Relaxed point defects in Be2BO3F (R-3c)

Each is one defect in a periodic cell, named by the atoms that it adds and removes. Nearby atoms may have rearranged, and its site needn't be the most stable one. Unless it was free, the lattice is the bulk crystal's, which may come from another functional.

One O vacancy (B14Be28F14O41), relaxed in r2SCAN:
97
Lattice="-2.2189 -6.4055 8.3158 -6.6568 -1.2811 -8.3158 0 0 -24.9475" pbc="T T T"
Be -4.519 -2.509 -27.514
O -7.497 -5.126 -27.026
B -6.472 -1.28 -27.016
Be -6.641 -3.843 -26.503
F -6.637 -3.886 -24.935
Be -6.659 -3.847 -23.371
Be -0.007 -0.003 -23.389
O -8.037 -6.405 -22.883
B -6.666 -6.404 -22.865
O -3.759 -3.75 -22.85
O -5.814 -2.562 -22.861
O -5.981 -5.219 -22.842
B -4.444 -2.563 -22.844
O -3.76 -1.375 -22.822
Be -4.444 -5.129 -22.347
Be -2.215 -1.276 -22.336
F -4.435 -5.147 -20.778
F -6.66 -1.293 -20.777
F -2.16 -1.249 -20.763
Be -4.45 -5.133 -19.21
Be -6.644 -1.283 -19.207
Be -2.154 -1.253 -19.188
O -5.174 -6.512 -18.709
O -7.332 -5.041 -18.701
O -2.907 -5.025 -18.705
B -6.644 -3.851 -18.699
O -5.275 -3.842 -18.709
B -2.21 -3.84 -18.706
O -2.874 -2.641 -18.701
O -5.103 -1.179 -18.71
O -0.592 -1.156 -18.674
Be -6.735 -6.46 -18.204
Be -4.417 -2.555 -18.205
F -6.727 -6.531 -16.645
F -4.434 -2.562 -16.635
Be -6.677 -6.426 -15.062
Be -4.443 -2.562 -15.066
O -3.763 -6.314 -14.572
O -5.821 -5.126 -14.613
B -4.449 -5.128 -14.581
O -3.764 -3.941 -14.557
O -5.979 -2.469 -14.56
O -1.542 -2.467 -14.569
O -3.596 -1.282 -14.556
B -2.226 -1.28 -14.557
O -8.202 -6.307 -14.532
Be -6.659 -3.849 -14.058
Be -2.227 -3.842 -14.053
Be -0.009 -0.003 -14.031
F -6.63 -3.874 -12.484
F -2.206 -3.818 -12.485
Be -6.647 -3.849 -10.909
Be -2.199 -3.848 -10.915
B -6.636 -6.397 -10.378
O -5.261 -6.398 -10.359
O -7.335 -5.214 -10.383
O -2.81 -5.247 -10.411
O -5.102 -3.761 -10.402
B -4.428 -2.568 -10.406
O -3.057 -2.564 -10.401
O -5.123 -1.384 -10.415
O -0.673 -1.382 -10.378
Be -4.369 -5.131 -9.884
Be -2.213 -1.282 -9.885
F -4.346 -5.075 -8.308
F -6.657 -1.307 -8.331
F -2.227 -1.285 -8.314
Be -4.43 -5.113 -6.735
Be -2.228 -1.281 -6.743
O -5.978 -5.031 -6.271
O -8.197 -6.501 -6.242
O -3.761 -6.498 -6.227
B -6.664 -3.844 -6.244
O -3.602 -3.841 -6.153
B -2.23 -3.839 -6.196
O -5.98 -2.657 -6.238
O -1.545 -2.654 -6.223
O -3.762 -1.186 -6.237
Be -6.66 -6.403 -5.74
Be -4.459 -2.543 -5.702
F -6.649 -6.387 -4.168
F -4.519 -2.441 -4.122
Be -6.651 -6.404 -2.595
O -5.115 -6.305 -2.083
B -4.429 -5.117 -2.08
O -3.059 -5.123 -2.073
O -5.116 -3.928 -2.078
O -2.956 -2.458 -2.071
B -2.25 -1.283 -2.085
O -0.876 -1.283 -2.105
Be -2.229 -3.834 -1.567
Be -0.004 -0.006 -1.586
F -2.232 -3.822 0.004
Be -2.228 -3.84 1.577
O -3.596 -6.405 2.077
B -2.226 -6.406 2.074
O -1.377 -2.564 2.093
